Relaxed surfaces of NbV3O10 (P21)

Miller indices refer to the conventional cell with roughly a = 5.5 Å, b = 6.8 Å, c = 11.8 Å, beta = 91.1°. A slab's termination, or an adsorbate's site, needn't be the most stable one. Unless it was free, the lattice is the bulk crystal's, which may come from another functional.

A (001) slab (2 Nb, 20 O and 6 V atoms), relaxed in r2SCAN with the first 12 atoms held:
28
Lattice="5.4725 0 0 0 6.802 0 0 0 26.2176" pbc="T T F"
V 1.144 3.601 11.383
O 5.096 4.428 11.588
O 2.354 4.593 11.926
O 1.097 2.18 12.282
Nb 4.042 5.771 12.455
O 5.36 0.061 13.06
O 2.544 0.204 13.266
V 1.289 1.076 13.857
O 3.904 4.725 14.124
O 4.991 2.268 14.564
O 2.235 2.473 14.616
V 3.754 3.235 14.976
O 0.929 2.429 6.869
O 3.18 1.007 8.169
Nb 1.462 1.809 8.353
O 3.955 5.171 8.529
O 0.359 0.364 8.899
V 4.15 6.64 9.072
O 1.384 3.198 9.706
O 3.71 6.7 10.768
O 1.067 0.233 15.407
O 3.839 3.609 16.698
V 0.84 0.022 17.144
O 4.664 6.283 17.48
O 1.937 5.573 17.723
O 1.141 1.397 17.844
V 3.583 4.938 17.853
O 3.85 4.406 19.301

A (110) slab (6 Nb, 60 O and 18 V atoms), relaxed in r2SCAN with the first 34 atoms held:
84
Lattice="8.7301 0 0 0.126 11.6442 0 0 0 29.0894" pbc="T T F"
O 5.699 4.287 11.653
O 0.936 7.197 11.861
O 6.525 8.488 12.49
O 1.861 2.719 12.555
O 7.277 1.578 13.04
O 2.686 10.156 13.173
V 5.341 4.624 13.32
V 0.914 6.765 13.425
O 1.247 5.044 13.597
O 5.603 6.338 13.626
O 3.812 4.208 13.672
V 6.418 7.875 14.007
O 8.098 7.115 14.136
V 1.774 3.493 14.295
O 2.17 7.606 14.254
O 6.408 3.758 14.359
O 4.747 8.666 14.474
O 0.307 2.895 14.718
O 2.754 1.91 14.816
Nb 3.071 9.267 14.824
O 7.158 9.439 14.87
O 5.429 1.213 15.068
Nb 7.136 2.08 15.1
O 8.056 0.371 15.381
O 1.095 9.788 15.408
V 3.832 0.999 15.731
V 8.293 10.327 15.736
O 3.565 10.96 15.68
O 2.269 4.23 15.917
O 6.236 7.14 16.124
O 7.161 2.661 16.819
O 3.094 8.43 16.754
O 3.846 1.521 17.303
O 7.985 10.099 17.436
O 0.165 4.427 7.39
O 4.062 7.082 7.485
O 1.077 8.353 8.21
V 8.616 4.536 8.932
V 4.255 6.861 9.027
O 6.956 3.964 9.235
O 4.714 5.133 9.344
O 0.182 6.196 9.459
O 5.52 7.984 9.62
V 1.022 7.789 9.665
O 1.129 3.543 9.77
O 2.751 7.108 9.831
V 5.347 3.684 10.069
O 3.805 2.85 10.199
O 8.09 8.674 10.185
O 6.199 1.973 10.536
O 1.854 9.438 10.597
Nb 6.47 9.234 10.719
O 0.156 1.331 10.799
Nb 1.973 2.218 10.85
O 2.633 0.402 10.937
O 4.511 9.924 11.074
O 6.983 11.034 11.114
V 7.311 1.088 11.423
V 2.93 10.368 11.436
V 1.999 4.578 17.659
V 6.236 6.741 17.734
O 0.454 4.171 17.966
O 2.255 6.286 18.108
O 6.75 5.059 18.159
V 2.953 7.93 18.321
O 4.7 6.997 18.384
V 7.12 3.378 18.468
O 7.43 7.689 18.525
O 3.026 3.671 18.627
O 5.653 2.834 18.934
O 1.289 8.574 18.982
Nb 8.316 9.373 19.13
O 3.797 9.129 19.296
O 1.985 1.268 19.54
Nb 3.811 1.966 19.561
O 8.1 2.412 19.551
O 4.65 0.177 19.69
O 8.822 11.053 19.879
O 6.625 9.597 20.087
V 0.423 1.101 20.241
V 4.953 10.168 20.243
O 3.969 2.589 21.132
O 0.518 1.293 21.794
O 4.527 10.079 21.752

A (011) slab (4 Nb, 40 O and 12 V atoms), relaxed in r2SCAN with the first 21 atoms held:
56
Lattice="5.4725 0 0 0.201 13.4844 0 0 0 26.5066" pbc="T T F"
V 4.128 7.963 11.273
O 3.903 6.346 11.843
O 4.105 2.448 11.858
Nb 4.243 4.416 11.919
O 0.175 8.557 11.884
O 2.917 8.932 11.856
O 4.212 13.154 12.197
Nb 1.229 9.983 12.605
O 0.088 4.445 13.167
O 5.385 11.056 13.243
O 2.727 11.306 13.263
O 2.745 4.34 13.394
V 3.982 12.257 13.718
O 1.569 8.97 14.249
V 1.49 4.269 14.446
O 0.281 13.469 14.39
O 2.836 0.132 14.541
O 1.26 2.503 14.481
O 1.298 6.186 14.605
V 1.317 0.827 15.018
V 1.345 7.679 15.378
O 3.885 8.664 6.866
O 2.398 0.757 7.241
V 4.224 9.303 8.249
O 0.356 10.069 8.205
O 1.581 5.463 8.492
O 1.311 2.628 8.634
O 3.077 10.6 8.641
V 1.843 0.99 8.694
O 1.207 12.672 8.709
V 1.46 11.089 9.091
V 1.365 4.253 9.495
O 4.152 8.068 9.515
O 3.258 0.817 9.723
O 5.298 4.48 10.339
O 0.427 0.909 10.514
O 2.595 4.252 10.644
O 1.27 10.862 10.754
V 4.374 0.973 11.083
O 4.232 11.559 15.437
O 5.242 4.308 15.637
O 2.393 4.319 15.958
O 5.31 7.884 16.136
V 4.015 4.179 16.743
O 2.391 7.656 16.709
O 1.192 0.779 16.765
V 4.433 11.246 17.112
O 3.894 9.751 17.4
O 4.092 2.772 17.496
O 0.626 11.455 17.624
Nb 4.132 7.498 17.678
O 4.192 5.647 17.824
O 3.51 12.384 18.064
Nb 1.687 12.977 18.141
O 4.522 7.984 19.262
O 1.054 0.087 19.665

A (100) slab (4 Nb, 40 O and 12 V atoms), relaxed in r2SCAN with the first 22 atoms held:
56
Lattice="6.802 0 0 0 11.6449 0 0 0 26.0268" pbc="T T F"
O 6.679 0.364 11.453
V 4.477 7.85 11.461
V 3.235 4.587 11.578
V 0.2 10.321 11.649
O 4.725 3.733 11.713
O 3.617 6.304 11.664
O 5.581 9.421 11.68
Nb 5.771 2.062 11.823
O 2.268 4.155 12.808
O 4.428 1.177 12.862
O 3.462 8.623 12.877
O 0.061 2.644 13.15
O 5.669 7.112 13.219
O 1.027 10.09 13.165
Nb 2.37 9.205 14.204
O 2.18 1.846 14.347
O 1.324 7.534 14.314
V 3.601 0.946 14.378
O 0.216 4.963 14.363
V 6.636 6.68 14.449
V 1.076 3.417 14.566
O 3.278 10.903 14.573
O 3.087 9.028 7.214
O 4.417 1.259 7.536
O 5.474 7.11 7.89
O 2 2.377 8.384
O 0.307 4.979 8.564
O 1.113 7.816 8.707
V 3.464 1.195 8.788
Nb 2.481 9.28 8.777
V 6.583 6.735 8.932
O 2.832 11.176 8.951
V 1.151 3.603 9.219
O 2.484 4.388 10.023
O 3.668 8.455 10.123
O 4.392 1.621 10.153
O 0.188 2.897 10.366
O 1.082 9.819 10.369
O 5.843 7.042 10.536
O 2.442 4.225 15.49
O 4.483 1.448 15.658
O 3.589 8.37 15.661
O 0.267 2.812 15.904
O 0.991 9.646 15.874
O 5.885 6.879 16.004
V 4.552 7.664 16.807
O 6.233 0.091 17.076
V 3.182 4.532 17.094
V 0.063 10.072 17.239
Nb 5.882 1.987 17.25
O 4.514 3.451 17.32
O 3.707 6.289 17.463
O 5.401 8.89 17.643
O 2.073 4.157 18.137
O 1.016 10.008 18.491
O 6.488 2.239 18.813
